Relaxed structures: P-6m2 MoP(10-10) on Pmn21 Cu2CdGeS4(110)

6 cells of MoP(10-10) on 1 of Cu2CdGeS4(110), with [0001] along [001]; the film is strained by +3.8% and −1.3% in the plane and −0.3% along its normal. The learned potential PET-MAD placed the film on the substrate, for up to three pairs of terminations. DFT then relaxed up to 6 Å on each side of the interface, with the rest of the substrate held and the rest of the film rigid, and the same atoms of each slab alone.

The interface (10 Cd, 20 Cu, 10 Ge, 30 Mo, 30 P and 40 S atoms), relaxed in r2SCAN+rVV10:
140
Lattice="6.2783 0 0 0 10.0559 0 0 0 51.2" pbc="T T F"
S 3.681 6.527 6.853
S 0.933 9.046 7.354
Cd 6.039 6.879 7.496
Cu 3.032 8.419 7.838
S 3.924 3.092 8.013
Ge 3.186 5.097 8.512
S 0.922 4.998 8.631
Cu 5.995 3.115 8.704
S 4.125 9.801 9.167
Ge 0.086 9.658 9.318
S 0.978 1.604 9.69
Cu 3.282 1.81 9.756
S 4.011 5.828 10.498
Cu 0.019 6.036 10.472
S 0.642 8.197 10.943
Cd 3.191 8.198 10.939
Cd 0.041 2.449 11.896
S 3.792 2.433 11.881
S 0.893 4.804 12.247
Cu 3.161 4.595 12.25
Cu 0.022 8.986 13.001
S 4.032 9.016 13.208
Ge 3.202 1.016 13.518
S 0.962 0.902 13.652
S 4.102 5.558 14.091
Ge 0.063 5.443 14.226
S 0.893 7.5 14.536
Cu 3.161 7.53 14.742
S 4.032 1.656 15.497
Cu 0.022 1.865 15.493
S 0.645 4.041 15.878
Cd 3.186 4.028 15.893
Cd 0.047 8.275 16.812
S 3.785 8.262 16.827
Cu 3.161 0.382 17.212
S 0.893 0.591 17.208
Cu 0.022 4.773 17.963
S 4.032 4.803 18.169
Ge 3.202 6.859 18.479
S 0.962 6.745 18.614
S 4.102 1.344 19.053
Ge 0.063 1.23 19.187
S 0.893 3.286 19.497
Cu 3.161 3.317 19.704
S 4.032 7.498 20.458
Cu 0.022 7.707 20.454
S 0.645 9.883 20.839
Cd 3.186 9.87 20.854
S 3.785 4.049 21.789
Cd 0.047 4.061 21.774
Cu 3.161 6.225 22.174
S 0.893 6.434 22.17
Cu 0.022 0.559 22.924
S 4.032 0.59 23.131
Ge 3.202 2.646 23.441
S 0.962 2.532 23.575
S 4.102 7.187 24.014
Ge 0.063 7.073 24.149
S 0.893 9.129 24.459
Cu 3.161 9.159 24.665
S 4.032 3.285 25.419
Cu 0.022 3.494 25.416
Cd 3.186 5.644 25.827
S 0.645 5.676 25.814
S 3.792 9.939 26.692
Cd 0.049 9.965 26.712
S 0.916 2.276 27.131
Cu 3.181 2.043 27.186
Cu 0.052 6.352 27.957
S 4.034 6.354 28.114
Ge 3.239 8.415 28.255
S 0.993 8.379 28.442
S 4.147 3.27 28.871
Ge 0.098 3.106 29.048
S 0.951 5.039 29.594
Cu 3.219 5.025 30.124
Cd 3.283 1.361 30.215
S 4.121 9.067 30.163
Cu 0.117 9.125 30.381
S 0.665 1.397 30.476
P 3.631 5.225 32.383
P 0.512 8.587 32.517
P 3.652 1.881 32.641
P 0.498 5.239 32.589
P 0.509 1.849 32.669
P 3.634 8.59 32.694
Mo 2.067 6.887 33.547
Mo 5.215 6.888 33.549
Mo 2.072 3.586 33.565
Mo 5.224 3.579 33.557
Mo 2.087 0.17 33.651
Mo 5.208 0.171 33.651
P 0.506 3.561 35.41
P 3.647 3.565 35.41
P 0.505 6.895 35.4
P 3.645 6.89 35.401
P 0.507 0.196 35.469
P 3.648 0.2 35.48
Mo 2.078 1.889 36.323
Mo 5.216 1.89 36.322
Mo 2.077 5.229 36.319
Mo 5.216 5.228 36.319
Mo 2.075 8.564 36.326
Mo 5.218 8.564 36.324
P 0.508 1.875 38.19
P 3.647 1.875 38.19
P 0.508 5.227 38.19
P 3.647 5.227 38.19
P 0.508 8.579 38.19
P 3.647 8.579 38.19
Mo 2.078 0.199 39.104
Mo 5.217 0.199 39.104
Mo 2.078 3.551 39.104
Mo 5.217 3.551 39.104
Mo 2.078 6.903 39.104
Mo 5.217 6.903 39.104
P 0.505 0.199 40.978
P 3.644 0.199 40.978
P 0.505 3.551 40.978
P 3.644 3.551 40.978
P 0.505 6.903 40.978
P 3.644 6.903 40.978
Mo 2.076 1.874 41.888
Mo 5.216 1.874 41.888
Mo 2.076 5.226 41.888
Mo 5.216 5.226 41.888
Mo 2.076 8.578 41.888
Mo 5.216 8.578 41.888
P 0.507 1.871 43.804
P 3.646 1.871 43.804
P 0.507 5.223 43.804
P 3.646 5.223 43.804
P 0.507 8.575 43.804
P 3.646 8.575 43.804
Mo 2.077 0.196 44.456
Mo 5.216 0.196 44.456
Mo 2.077 3.548 44.456
Mo 5.216 3.548 44.456
Mo 2.077 6.9 44.456
Mo 5.216 6.9 44.456

The slab of Pmn21 Cu2CdGeS4(110) alone (10 Cd, 20 Cu, 10 Ge and 40 S atoms), relaxed in r2SCAN+rVV10:
80
Lattice="6.2783 0 0 0 10.0559 0 0 0 38.4" pbc="T T F"
S 3.681 6.527 7.223
S 0.933 9.046 7.723
Cd 6.039 6.879 7.865
Cu 3.032 8.419 8.208
S 3.924 3.092 8.382
Ge 3.186 5.097 8.881
S 0.922 4.998 9
Cu 5.995 3.115 9.074
S 4.125 9.801 9.537
Ge 0.086 9.658 9.688
S 0.978 1.604 10.059
Cu 3.282 1.81 10.125
Cu 0.019 6.036 10.842
S 4.011 5.828 10.868
S 0.642 8.197 11.312
Cd 3.191 8.198 11.309
Cd 0.041 2.449 12.266
S 3.792 2.433 12.25
Cu 3.161 4.595 12.62
S 0.893 4.804 12.617
Cu 0.022 8.986 13.371
S 4.032 9.016 13.577
Ge 3.202 1.016 13.887
S 0.962 0.902 14.022
S 4.102 5.558 14.461
Ge 0.063 5.443 14.595
S 0.893 7.5 14.905
Cu 3.161 7.53 15.112
S 4.032 1.656 15.866
Cu 0.022 1.865 15.863
S 0.645 4.041 16.247
Cd 3.186 4.028 16.262
Cd 0.047 8.275 17.182
S 3.785 8.262 17.197
Cu 3.161 0.382 17.582
S 0.893 0.591 17.578
Cu 0.022 4.773 18.332
S 4.032 4.803 18.539
Ge 3.202 6.859 18.849
S 0.962 6.745 18.983
S 4.102 1.344 19.423
Ge 0.063 1.23 19.557
S 0.893 3.286 19.867
Cu 3.161 3.317 20.073
S 4.032 7.498 20.828
Cu 0.022 7.707 20.824
S 0.645 9.883 21.209
Cd 3.186 9.87 21.224
Cd 0.047 4.061 22.144
S 3.785 4.049 22.159
Cu 3.161 6.225 22.543
S 0.893 6.434 22.54
Cu 0.022 0.559 23.294
S 4.032 0.59 23.5
Ge 3.202 2.646 23.811
S 0.962 2.532 23.945
S 4.102 7.187 24.384
Ge 0.063 7.073 24.518
S 0.893 9.129 24.828
Cu 3.161 9.159 25.035
S 4.032 3.285 25.789
Cu 0.022 3.494 25.786
Cd 3.177 5.644 26.144
S 0.653 5.659 26.16
Cd 0.048 9.933 27.094
S 3.779 9.944 27.101
S 0.875 2.252 27.531
Cu 3.151 2.066 27.564
Cu 0.14 6.3 28.283
S 4.116 6.476 28.36
Ge 3.233 8.486 28.726
S 0.987 8.349 28.875
Cu 2.88 4.939 29.339
S 4.084 3.068 29.402
Ge 0.068 2.974 29.518
S 0.8 4.982 29.997
Cu 6.169 9.709 30.219
Cd 2.911 1.213 30.55
S 4.067 9.1 30.698
S 0.557 1.555 31.188

The strained slab of P-6m2 MoP(10-10) alone (30 Mo and 30 P atoms), relaxed in r2SCAN+rVV10:
60
Lattice="6.2783 0 0 0 10.0559 0 0 0 25.6" pbc="T T F"
P 0.524 1.866 6.909
P 3.663 1.866 6.91
P 0.525 5.218 6.907
P 3.665 5.216 6.91
P 0.525 8.57 6.907
P 3.665 8.574 6.909
Mo 2.095 0.19 7.909
Mo 5.233 0.19 7.909
Mo 2.094 3.542 7.909
Mo 5.233 3.542 7.909
Mo 2.092 6.894 7.908
Mo 5.234 6.894 7.908
P 0.524 0.19 9.739
P 3.664 0.19 9.74
P 0.524 3.542 9.739
P 3.664 3.542 9.74
P 0.524 6.894 9.739
P 3.663 6.894 9.739
Mo 2.094 1.866 10.631
Mo 5.233 1.866 10.631
Mo 2.094 5.218 10.63
Mo 5.233 5.218 10.63
Mo 2.094 8.57 10.63
Mo 5.233 8.57 10.63
P 0.524 1.866 12.498
P 3.663 1.866 12.498
P 0.524 5.218 12.498
P 3.663 5.218 12.498
P 0.524 8.57 12.498
P 3.663 8.57 12.498
Mo 2.094 0.19 13.412
Mo 5.233 0.19 13.412
Mo 2.094 3.542 13.412
Mo 5.233 3.542 13.412
Mo 2.094 6.894 13.412
Mo 5.233 6.894 13.412
P 0.522 0.191 15.287
P 3.661 0.191 15.287
P 0.522 3.542 15.287
P 3.661 3.542 15.287
P 0.522 6.894 15.287
P 3.661 6.894 15.287
Mo 2.093 1.865 16.196
Mo 5.232 1.865 16.196
Mo 2.093 5.217 16.196
Mo 5.232 5.217 16.196
Mo 2.093 8.569 16.196
Mo 5.232 8.569 16.196
P 0.524 1.862 18.112
P 3.663 1.862 18.112
P 0.524 5.214 18.112
P 3.663 5.214 18.112
P 0.524 8.566 18.112
P 3.663 8.566 18.112
Mo 2.093 0.187 18.764
Mo 5.232 0.187 18.764
Mo 2.093 3.539 18.764
Mo 5.232 3.539 18.764
Mo 2.093 6.891 18.764
Mo 5.232 6.891 18.764
